Relaxed structures: Pnma Pt3Ge2(101) on Im-3m W(111)

1 cell of Pt3Ge2(101) on 6 of W(111), with [010] along [1-21]; the film is strained by +2.2% and −4.8% in the plane and +2.0% along its normal. The learned potential PET-MAD placed the film on the substrate, for up to three pairs of terminations. DFT then relaxed up to 6 Å on each side of the interface, with the rest of the substrate held and the rest of the film rigid, and the same atoms of each slab alone.

The interface (32 Ge, 48 Pt and 78 W atoms), relaxed in r2SCAN+rVV10:
158
Lattice="0 7.7376 0 -13.4019 0 0 0 0 38.4" pbc="T T F"
W -11.163 3.865 7.493
W -6.696 3.865 7.493
W -2.229 3.865 7.493
W -13.397 7.734 7.493
W -8.93 7.734 7.493
W -4.463 7.734 7.493
W -11.162 1.286 8.223
W -6.694 1.286 8.223
W -2.227 1.286 8.223
W -13.395 5.154 8.223
W -8.928 5.154 8.223
W -4.461 5.154 8.223
W -13.398 2.573 9.011
W -8.93 2.573 9.011
W -4.463 2.573 9.011
W -11.164 6.442 9.011
W -6.697 6.442 9.011
W -2.229 6.442 9.011
W -11.164 3.867 9.981
W -6.697 3.867 9.981
W -2.23 3.867 9.981
W -13.398 7.735 9.981
W -8.931 7.735 9.981
W -4.463 7.735 9.981
W -11.165 1.288 10.896
W -6.698 1.288 10.896
W -2.231 1.288 10.896
W -13.399 5.157 10.896
W -8.932 5.157 10.896
W -4.464 5.157 10.896
W -13.4 2.579 11.807
W -8.933 2.579 11.807
W -4.465 2.579 11.807
W -11.166 6.447 11.807
W -6.699 6.447 11.807
W -2.232 6.447 11.807
W -8.935 0 12.729
W -4.467 0 12.729
W 0 0 12.729
W -11.168 3.869 12.729
W -6.701 3.869 12.729
W -2.234 3.869 12.729
W -6.706 1.289 13.641
W -2.229 1.299 13.629
W -4.465 5.157 13.649
W 0.001 5.165 13.635
W -11.162 1.299 13.667
W -8.938 5.157 13.663
W -13.395 2.586 14.541
W -4.462 2.584 14.531
W -6.706 6.443 14.543
W -2.222 6.444 14.526
W -11.167 6.461 14.542
W -8.941 2.579 14.595
W -13.388 0.025 15.503
W -8.944 0 15.509
W -11.176 3.87 15.498
W -6.702 3.862 15.493
W -2.235 3.881 15.512
W -4.463 7.735 15.46
W -6.687 1.285 16.297
W -2.207 1.279 16.276
W -13.39 5.177 16.301
W -4.456 5.166 16.347
W -11.206 1.304 16.42
W -8.949 5.144 16.366
W -4.475 2.542 17.281
W -0.037 2.599 17.292
W -6.715 6.433 17.305
W -11.221 6.472 17.269
W -2.157 6.498 17.274
W -8.94 2.572 17.379
W -11.246 3.915 18.146
W -8.985 7.681 18.129
W -4.42 7.701 18.083
W -6.681 3.824 18.217
W -2.235 3.926 18.207
W -13.276 0.174 18.405
Pt -6.699 1.178 18.921
Pt -2.192 1.343 18.887
Pt -0.104 5.348 18.943
Ge -4.509 5.033 18.998
Ge -8.857 5.095 19.04
Pt -10.879 1.46 19.386
Pt -4.417 2.664 19.935
Pt -10.821 6.382 19.871
Pt -2.662 6.374 19.87
Pt -13.329 2.761 19.971
Pt -6.513 6.322 19.974
Ge -8.631 1.752 20.343
Ge -4.686 0.171 20.632
Ge -11.095 3.778 20.773
Pt -7.686 3.901 20.85
Pt -0.756 0.288 21.056
Ge -2.05 2.456 21.285
Ge -11.808 0.232 21.616
Pt -12.797 5.438 21.587
Ge -5.146 3.883 21.921
Pt -8.052 7.689 21.875
Ge -1.735 5.928 22.127
Pt -4.244 6.202 22.387
Pt -4.204 1.551 22.58
Pt -9.946 3.746 22.934
Pt -6.864 5.405 22.956
Pt -6.95 2.441 23.068
Pt -2.84 3.888 23.197
Ge -6.011 0.025 23.435
Ge -12.417 3.813 23.442
Ge -9.213 1.46 23.454
Ge -9.156 6.055 23.51
Pt -11.662 1.447 23.861
Pt -2.254 7.736 23.864
Pt -11.56 6.165 24.016
Pt -0.819 5.356 24.449
Pt -0.867 2.425 24.463
Ge -3.365 5.626 24.947
Ge -0.038 0.006 24.998
Ge -3.362 2.158 24.953
Ge -6.609 3.883 24.985
Pt -9.771 0.018 25.392
Pt -5.76 1.496 25.507
Pt -5.769 6.287 25.505
Pt -8.399 2.412 26.013
Pt -8.404 5.356 26.001
Ge -10.859 2.097 26.445
Ge -10.862 5.659 26.436
Ge -7.553 0.018 26.506
Pt -4.624 3.888 26.462
Ge -0.677 3.875 26.509
Pt -3.693 0.015 26.652
Pt -13.26 1.508 27.03
Pt -13.263 6.249 27.024
Pt -2.502 2.433 27.475
Pt -2.5 5.335 27.465
Pt -11.986 3.88 27.852
Ge -1.631 0.011 28.026
Ge -4.936 1.8 28.001
Ge -4.931 5.963 28.003
Pt -11.281 0.011 28.149
Ge -8.268 3.881 28.135
Pt -7.354 6.247 28.639
Pt -7.355 1.516 28.653
Pt -10.025 2.329 28.995
Pt -10.023 5.439 28.99
Ge -9.165 0.013 29.328
Pt -6.041 3.882 29.279
Ge -12.402 1.79 29.556
Ge -2.229 3.881 29.637
Ge -12.398 5.96 29.553
Pt -5.476 0.012 30.031
Pt -1.354 1.426 30.074
Pt -1.345 6.327 30.071
Pt -4.005 2.331 30.344
Pt -13.364 3.875 30.336
Pt -4.005 5.435 30.346
Ge -3.188 0.011 31.019
Ge -6.407 2.105 31.05
Ge -6.412 5.657 31.044

The strained slab of Pnma Pt3Ge2(101) alone (32 Ge and 48 Pt atoms), relaxed in r2SCAN+rVV10:
80
Lattice="0 7.7376 0 -13.4019 0 0 0 0 25.6" pbc="T T F"
Ge -3.196 4.068 6.857
Pt -2.405 1.691 7.319
Pt -2.406 6.445 7.321
Pt -6.492 0.199 7.368
Pt -5.092 2.643 7.593
Pt -5.092 5.492 7.594
Ge -4.201 0.2 7.967
Ge -7.444 2.316 8.138
Ge -7.445 5.818 8.138
Ge -10.722 4.067 8.165
Pt -1.157 4.068 8.184
Pt -0.419 0.199 8.324
Pt -9.824 1.753 8.708
Pt -9.824 6.381 8.709
Pt -12.486 2.592 9.081
Pt -12.486 5.542 9.082
Ge -11.625 0.199 9.397
Ge -1.482 2.026 9.616
Pt -8.627 4.067 9.569
Ge -4.852 4.067 9.631
Ge -1.481 6.109 9.617
Pt -7.898 0.198 9.869
Pt -3.941 1.648 10.187
Pt -3.941 6.489 10.184
Pt -6.585 2.565 10.656
Pt -6.583 5.569 10.657
Pt -2.718 4.068 10.873
Ge -5.748 0.2 11.139
Ge -12.337 4.065 11.124
Ge -9.021 2.006 11.212
Ge -9.019 6.125 11.211
Pt -2.044 0.199 11.548
Pt -11.483 1.634 11.657
Pt -11.478 6.494 11.658
Pt -0.726 2.603 12.141
Pt -0.726 5.525 12.14
Pt -10.175 4.063 12.315
Ge -13.287 0.191 12.714
Ge -3.209 2.342 12.67
Ge -6.455 4.068 12.701
Ge -3.212 5.81 12.663
Pt -9.618 0.203 13.108
Pt -5.607 1.681 13.223
Pt -5.615 6.471 13.221
Pt -8.246 2.597 13.73
Pt -8.251 5.541 13.718
Ge -7.399 0.203 14.222
Ge -10.706 2.282 14.161
Pt -4.471 4.073 14.178
Ge -0.524 4.06 14.225
Ge -10.709 5.844 14.153
Pt -3.54 0.2 14.369
Pt -13.107 1.693 14.746
Pt -13.109 6.433 14.741
Pt -2.349 2.618 15.191
Pt -2.347 5.52 15.181
Pt -11.833 4.065 15.569
Ge -1.478 0.196 15.742
Ge -4.783 1.985 15.717
Ge -4.778 6.148 15.72
Pt -11.128 0.196 15.866
Ge -8.115 4.066 15.851
Pt -7.202 1.7 16.37
Pt -7.201 6.432 16.356
Pt -9.872 2.513 16.712
Pt -9.87 5.623 16.707
Ge -9.011 0.198 17.044
Pt -5.888 4.067 16.995
Ge -12.248 1.975 17.272
Ge -12.244 6.145 17.27
Ge -2.075 4.066 17.354
Pt -5.323 0.196 17.747
Pt -1.201 1.611 17.79
Pt -1.192 6.512 17.787
Pt -3.852 2.515 18.06
Pt -13.211 4.06 18.053
Pt -3.852 5.62 18.063
Ge -3.035 0.196 18.735
Ge -6.254 2.29 18.766
Ge -6.259 5.842 18.76

The interface (32 Ge, 48 Pt and 78 W atoms), relaxed in r2SCAN+rVV10:
158
Lattice="0 7.7376 0 -13.4019 0 0 0 0 38.4" pbc="T T F"
W -11.163 3.865 7.446
W -6.696 3.865 7.446
W -2.229 3.865 7.446
W -13.397 7.734 7.446
W -8.93 7.734 7.446
W -4.463 7.734 7.446
W -11.162 1.286 8.177
W -6.694 1.286 8.177
W -2.227 1.286 8.177
W -13.395 5.154 8.177
W -8.928 5.154 8.177
W -4.461 5.154 8.177
W -13.398 2.573 8.964
W -8.93 2.573 8.964
W -4.463 2.573 8.964
W -11.164 6.442 8.964
W -6.697 6.442 8.964
W -2.229 6.442 8.964
W -11.164 3.867 9.934
W -6.697 3.867 9.934
W -2.23 3.867 9.934
W -13.398 7.735 9.934
W -8.931 7.735 9.934
W -4.463 7.735 9.934
W -11.165 1.288 10.85
W -6.698 1.288 10.85
W -2.231 1.288 10.85
W -13.399 5.157 10.85
W -8.932 5.157 10.85
W -4.464 5.157 10.85
W -13.4 2.579 11.76
W -8.933 2.579 11.76
W -4.465 2.579 11.76
W -11.166 6.447 11.76
W -6.699 6.447 11.76
W -2.232 6.447 11.76
W -8.935 0 12.683
W -4.467 0 12.683
W 0 0 12.683
W -11.168 3.869 12.683
W -6.701 3.869 12.683
W -2.234 3.869 12.683
W -11.165 1.285 13.616
W -6.695 1.29 13.601
W -2.234 1.297 13.6
W -13.392 5.161 13.603
W -8.931 5.159 13.596
W -4.466 5.165 13.586
W -13.397 2.582 14.482
W -8.934 2.566 14.48
W -4.462 2.584 14.496
W -11.169 6.442 14.533
W -6.696 6.451 14.498
W -2.228 6.457 14.496
W -4.465 0.008 15.447
W -6.684 3.877 15.431
W -2.221 3.897 15.435
W 0 7.729 15.422
W -11.162 3.854 15.451
W -8.927 7.723 15.452
W -6.692 1.287 16.295
W -2.227 1.324 16.281
W -8.928 5.141 16.268
W -4.458 5.169 16.253
W 0 5.159 16.327
W -11.162 1.254 16.369
W -13.396 2.583 17.19
W -8.92 2.55 17.198
W -4.41 2.634 17.282
W -11.156 6.426 17.297
W -6.719 6.434 17.291
W -2.244 6.452 17.258
W -0.025 0.031 18.03
W -11.128 3.719 18.044
W -4.473 0.026 18.138
W -6.72 3.829 18.055
W -9.025 0.018 18.161
W -2.11 3.947 18.188
Ge -6.782 1.176 18.921
Ge -2.255 1.446 18.918
Pt -4.534 5.094 18.892
Pt -8.928 5.19 18.945
Pt -13.032 5.231 19.166
Pt -13.181 2.478 19.804
Ge -2.349 6.251 19.814
Pt -4.953 2.438 19.919
Pt -8.668 2.547 19.875
Pt -6.693 6.649 20.02
Ge -10.841 5.407 20.445
Ge -12.406 7.645 20.363
Ge -10.947 2.275 20.639
Ge -6.764 4.125 20.656
Pt -9.899 7.719 20.749
Pt -4.158 7.647 20.834
Pt -2.832 3.934 20.9
Pt -1.704 1.286 21.387
Pt -0.695 6.251 21.565
Ge -0.557 3.726 21.873
Ge -7.319 0.064 22.107
Ge -3.94 1.936 22.261
Pt -10.269 3.929 22.312
Ge -3.898 5.749 22.282
Pt -6.485 2.427 22.492
Pt -6.439 5.46 22.697
Pt -9.131 1.512 23.059
Pt -9.128 6.359 23.156
Ge -1.294 7.725 23.542
Pt -5.248 0.083 23.633
Ge -8.174 3.891 23.668
Ge -11.412 2.074 23.817
Pt -4.388 3.851 23.797
Ge -11.419 5.638 23.78
Pt -0.458 2.404 23.983
Pt -0.445 5.337 24.179
Pt -3.113 6.283 24.627
Pt -3.097 1.509 24.652
Pt -12.551 0.011 24.788
Ge -8.874 0.029 25.169
Ge -5.552 2.138 25.224
Ge -2.301 3.89 25.184
Ge -5.555 5.607 25.222
Pt -11.994 3.891 25.622
Pt -8.004 2.422 25.722
Pt -8.005 5.357 25.727
Pt -10.651 1.476 26.203
Pt -10.644 6.306 26.204
Pt -6.73 0.015 26.378
Ge -2.946 0.018 26.706
Ge -13.089 1.802 26.693
Ge -9.79 3.889 26.747
Ge -13.081 5.973 26.7
Pt -6.032 3.884 27.072
Pt -2.099 2.404 27.228
Pt -2.093 5.371 27.234
Pt -4.766 1.465 27.668
Pt -4.765 6.306 27.668
Pt -0.867 0.018 28.069
Ge -7.238 1.845 28.265
Ge -3.862 3.887 28.277
Ge -7.232 5.922 28.273
Ge -10.512 0.019 28.415
Pt -0.133 3.887 28.469
Pt -9.63 2.42 28.794
Pt -9.629 5.358 28.795
Pt -12.293 1.565 29.196
Pt -12.292 6.214 29.201
Pt -8.332 0.017 29.544
Ge -1.297 2.082 29.74
Pt -7.582 3.886 29.75
Ge -1.296 5.686 29.744
Ge -11.393 3.89 29.768
Ge -4.555 0.014 29.86
Pt -3.641 2.474 30.354
Pt -3.641 5.29 30.363
Pt -2.295 0.015 30.552
Pt -6.321 1.526 30.559
Pt -6.32 6.246 30.566
Ge -5.56 3.883 31.05

The strained slab of Pnma Pt3Ge2(101) alone (32 Ge and 48 Pt atoms), relaxed in r2SCAN+rVV10:
80
Lattice="0 7.7376 0 -13.4019 0 0 0 0 25.6" pbc="T T F"
Ge -2.221 5.724 6.848
Ge -2.219 2.018 6.85
Ge -5.554 0.004 6.996
Pt -4.669 2.312 7.475
Pt -4.669 5.432 7.477
Pt -8.739 3.874 7.596
Pt -7.354 1.431 7.876
Pt -7.353 6.315 7.874
Pt -3.299 0.004 8.056
Ge -6.441 3.872 8.241
Ge -9.714 1.749 8.313
Ge -9.711 5.997 8.32
Ge -12.921 0.005 8.44
Pt -2.704 3.872 8.546
Pt -12.05 2.333 8.936
Pt -12.05 5.414 8.936
Pt -1.322 1.537 9.275
Pt -1.321 6.209 9.27
Ge -0.449 3.873 9.689
Pt -10.839 0.005 9.81
Ge -7.052 0.003 9.905
Ge -3.756 1.849 9.865
Ge -3.752 5.895 9.867
Pt -10.133 3.874 10.105
Pt -6.179 2.423 10.452
Pt -6.179 5.323 10.45
Pt -8.8 1.513 10.854
Pt -8.801 6.238 10.864
Pt -4.955 0.003 11.217
Ge -1.124 0.002 11.329
Ge -8.006 3.876 11.38
Ge -11.219 5.681 11.449
Ge -11.218 2.063 11.45
Pt -4.103 3.871 11.469
Pt -0.274 2.417 11.894
Pt -0.277 5.325 11.889
Pt -2.927 1.474 12.361
Pt -2.931 6.271 12.366
Pt -12.348 7.736 12.51
Ge -8.67 0.016 12.891
Ge -5.348 2.125 12.946
Ge -2.098 3.877 12.906
Ge -5.352 5.594 12.944
Pt -11.791 3.878 13.344
Pt -7.801 2.409 13.444
Pt -7.801 5.344 13.449
Pt -10.448 1.463 13.925
Pt -10.441 6.293 13.926
Pt -6.526 0.002 14.1
Ge -2.742 0.005 14.428
Ge -12.885 1.789 14.415
Ge -12.877 5.96 14.422
Ge -9.586 3.876 14.469
Pt -5.828 3.871 14.794
Pt -1.895 2.392 14.95
Pt -1.889 5.358 14.956
Pt -4.562 1.452 15.39
Pt -4.561 6.293 15.39
Pt -0.664 0.006 15.791
Ge -7.035 1.832 15.987
Ge -3.658 3.874 15.999
Ge -7.029 5.909 15.995
Ge -10.308 0.006 16.137
Pt -13.331 3.874 16.191
Pt -9.427 2.407 16.515
Pt -9.425 5.345 16.517
Pt -12.09 1.552 16.918
Pt -12.088 6.202 16.923
Pt -8.129 0.004 17.266
Ge -1.093 2.069 17.462
Ge -11.189 3.877 17.49
Pt -7.378 3.873 17.472
Ge -1.093 5.673 17.466
Ge -4.351 0.001 17.582
Pt -3.438 2.462 18.076
Pt -3.437 5.278 18.085
Pt -2.091 0.002 18.274
Pt -6.117 1.514 18.282
Pt -6.116 6.233 18.288
Ge -5.356 3.87 18.772

The interface (32 Ge, 48 Pt and 78 W atoms), relaxed in r2SCAN+rVV10:
158
Lattice="0 7.7376 0 -13.4019 0 0 0 0 38.4" pbc="T T F"
W -11.163 3.865 7.435
W -6.696 3.865 7.435
W -2.229 3.865 7.435
W -13.397 7.734 7.435
W -8.93 7.734 7.435
W -4.463 7.734 7.435
W -11.162 1.286 8.166
W -6.694 1.286 8.166
W -2.227 1.286 8.166
W -13.395 5.154 8.166
W -8.928 5.154 8.166
W -4.461 5.154 8.166
W -13.398 2.573 8.953
W -8.93 2.573 8.953
W -4.463 2.573 8.953
W -11.164 6.442 8.953
W -6.697 6.442 8.953
W -2.229 6.442 8.953
W -11.164 3.867 9.923
W -6.697 3.867 9.923
W -2.23 3.867 9.923
W -13.398 7.735 9.923
W -8.931 7.735 9.923
W -4.463 7.735 9.923
W -11.165 1.288 10.839
W -6.698 1.288 10.839
W -2.231 1.288 10.839
W -13.399 5.157 10.839
W -8.932 5.157 10.839
W -4.464 5.157 10.839
W -13.4 2.579 11.749
W -8.933 2.579 11.749
W -4.465 2.579 11.749
W -11.166 6.447 11.749
W -6.699 6.447 11.749
W -2.232 6.447 11.749
W -8.935 0 12.671
W -4.467 0 12.671
W 0 0 12.671
W -11.168 3.869 12.671
W -6.701 3.869 12.671
W -2.234 3.869 12.671
W -11.165 1.288 13.582
W -6.704 1.3 13.586
W -2.231 1.296 13.584
W -13.399 5.157 13.594
W -8.931 5.154 13.601
W -4.472 5.174 13.585
W -8.927 2.573 14.53
W -4.459 2.6 14.48
W -0.003 2.573 14.507
W -11.173 6.435 14.461
W -6.702 6.457 14.486
W -2.232 6.459 14.455
W -4.463 0.046 15.419
W -11.171 3.853 15.419
W -6.694 3.881 15.434
W -2.234 3.873 15.395
W -8.923 7.731 15.429
W -0.012 7.731 15.428
W -11.171 1.259 16.253
W -6.682 1.312 16.277
W -2.232 1.301 16.315
W -8.938 5.136 16.308
W -0.008 5.128 16.346
W -4.453 5.207 16.269
W -2.26 6.477 17.15
W -4.409 2.622 17.223
W -11.218 6.424 17.158
W -6.648 6.519 17.239
W -8.951 2.542 17.324
W -0.002 2.55 17.258
W -2.192 3.978 18.034
W -9.005 7.563 18.038
W -4.386 0.149 18.141
W -11.253 3.894 18.055
W -6.614 3.908 18.094
W -0.043 7.611 18.055
Pt -11.26 1.202 18.904
Pt -6.948 1.207 18.983
Ge -8.913 4.797 19.038
Ge -4.511 5.434 18.977
Pt -1.869 1.546 19.226
Ge -4.867 2.461 19.719
Pt -10.906 6.17 19.78
Pt -2.033 6.533 19.759
Pt -7.087 6.183 19.863
Ge -9.066 1.099 20.36
Ge -13.069 1.77 20.505
Pt -10.348 3.248 20.497
Ge -1.673 3.893 20.579
Ge -13.189 6.262 20.659
Pt -5.054 0.02 20.845
Pt -6.946 3.527 20.84
Pt -3.723 5.242 21.495
Pt -3.394 2.351 21.585
Pt -12.951 4.006 21.735
Pt -8.938 6.842 21.881
Ge -2.711 7.684 21.921
Ge -6.101 5.613 22.113
Ge -5.885 1.912 22.321
Ge -9.237 4.384 22.31
Pt -12.566 0.19 22.388
Pt -8.53 1.782 22.694
Pt -11.147 2.584 23.155
Pt -11.205 5.569 23.181
Pt -6.618 7.622 23.51
Ge -10.311 0.178 23.613
Ge -0.161 2.218 23.633
Ge -3.428 3.925 23.636
Pt -7.303 3.987 23.719
Ge -0.226 5.721 23.673
Pt -2.514 1.563 24.111
Pt -2.593 6.346 24.05
Pt -5.228 5.464 24.618
Pt -5.214 2.399 24.679
Ge -4.408 0.104 25.147
Pt -0.509 0.1 25.229
Ge -7.644 1.816 25.197
Ge -10.932 3.968 25.161
Pt -1.44 3.969 25.17
Ge -7.641 6.087 25.202
Pt -10.085 1.577 25.728
Pt -10.084 6.359 25.721
Pt -12.722 2.508 26.165
Pt -12.722 5.434 26.156
Pt -8.786 3.963 26.358
Ge -11.888 0.099 26.691
Ge -1.72 1.913 26.711
Ge -5.011 3.97 26.671
Ge -1.722 6.022 26.709
Pt -8.108 0.096 27.049
Pt -4.175 1.577 27.204
Pt -4.178 6.363 27.2
Pt -6.829 2.519 27.642
Pt -6.83 5.415 27.644
Pt -2.884 3.968 27.925
Ge -5.938 0.1 28.253
Ge -9.285 2.133 28.269
Ge -9.292 5.794 28.26
Ge -12.569 3.969 28.35
Pt -2.212 0.099 28.536
Pt -11.689 1.57 28.75
Pt -11.69 6.368 28.749
Pt -0.95 5.502 29.149
Pt -0.948 2.44 29.152
Pt -10.406 3.965 29.52
Pt -9.653 0.097 29.74
Ge -3.367 1.937 29.706
Ge -3.369 5.992 29.701
Ge -0.024 0.101 29.757
Ge -6.629 3.962 29.837
Pt -5.713 1.505 30.331
Pt -5.715 6.421 30.319
Pt -4.356 3.965 30.497
Pt -8.394 2.463 30.562
Pt -8.396 5.47 30.556
Ge -7.622 0.094 31.03

The strained slab of Pnma Pt3Ge2(101) alone (32 Ge and 48 Pt atoms), relaxed in r2SCAN+rVV10:
80
Lattice="0 7.7376 0 -13.4019 0 0 0 0 25.6" pbc="T T F"
Ge -4.459 1.918 6.863
Ge -4.457 5.971 6.864
Ge -7.813 3.946 6.998
Pt -6.914 1.626 7.481
Pt -6.913 6.265 7.479
Pt -11.015 0.078 7.672
Pt -9.608 2.513 7.874
Pt -9.608 5.379 7.872
Pt -5.548 3.946 8.031
Ge -8.697 0.076 8.237
Ge -11.983 2.185 8.271
Ge -1.802 3.948 8.348
Ge -11.983 5.708 8.27
Pt -4.946 0.077 8.59
Pt -0.923 1.609 8.964
Pt -0.923 6.286 8.963
Pt -3.586 2.44 9.283
Pt -3.587 5.453 9.288
Ge -2.716 0.078 9.744
Pt -13.057 3.947 9.667
Ge -6.026 2.107 9.861
Ge -9.325 3.947 9.894
Ge -6.03 5.783 9.857
Pt -12.463 0.079 10.232
Pt -8.46 1.523 10.456
Pt -8.462 6.369 10.459
Pt -11.074 2.455 10.87
Pt -11.076 5.439 10.869
Pt -7.229 3.946 11.208
Ge -10.297 0.079 11.4
Pt -6.377 0.075 11.45
Ge -0.129 2.123 11.422
Ge -3.387 3.946 11.386
Ge -0.132 5.774 11.42
Pt -2.558 1.555 11.895
Pt -2.559 6.343 11.897
Pt -5.21 2.465 12.36
Pt -5.206 5.43 12.355
Ge -4.37 0.084 12.892
Ge -7.607 1.796 12.942
Ge -10.895 3.948 12.905
Pt -1.403 3.949 12.914
Ge -7.604 6.067 12.946
Pt -0.472 0.08 12.974
Pt -10.048 1.557 13.472
Pt -10.046 6.338 13.466
Pt -12.685 2.488 13.909
Pt -12.684 5.414 13.9
Pt -8.749 3.943 14.103
Ge -11.85 0.079 14.436
Ge -4.974 3.95 14.415
Ge -1.683 1.893 14.455
Ge -1.685 6.002 14.454
Pt -8.071 0.075 14.794
Pt -4.137 1.557 14.948
Pt -4.14 6.343 14.944
Pt -6.791 2.499 15.387
Pt -6.793 5.394 15.388
Pt -2.847 3.948 15.669
Ge -5.901 0.08 15.998
Ge -9.247 2.113 16.013
Ge -9.254 5.774 16.004
Ge -12.532 3.949 16.095
Pt -2.174 0.079 16.28
Pt -11.652 1.55 16.494
Pt -11.653 6.348 16.493
Pt -0.91 2.42 16.896
Pt -0.912 5.481 16.894
Pt -10.368 3.945 17.265
Ge -3.331 5.972 17.445
Ge -13.389 0.081 17.502
Pt -9.616 0.077 17.484
Ge -3.33 1.917 17.45
Ge -6.592 3.942 17.582
Pt -5.676 1.485 18.075
Pt -5.678 6.401 18.064
Pt -4.318 3.945 18.241
Pt -8.356 2.442 18.306
Pt -8.358 5.45 18.3
Ge -7.585 0.074 18.775
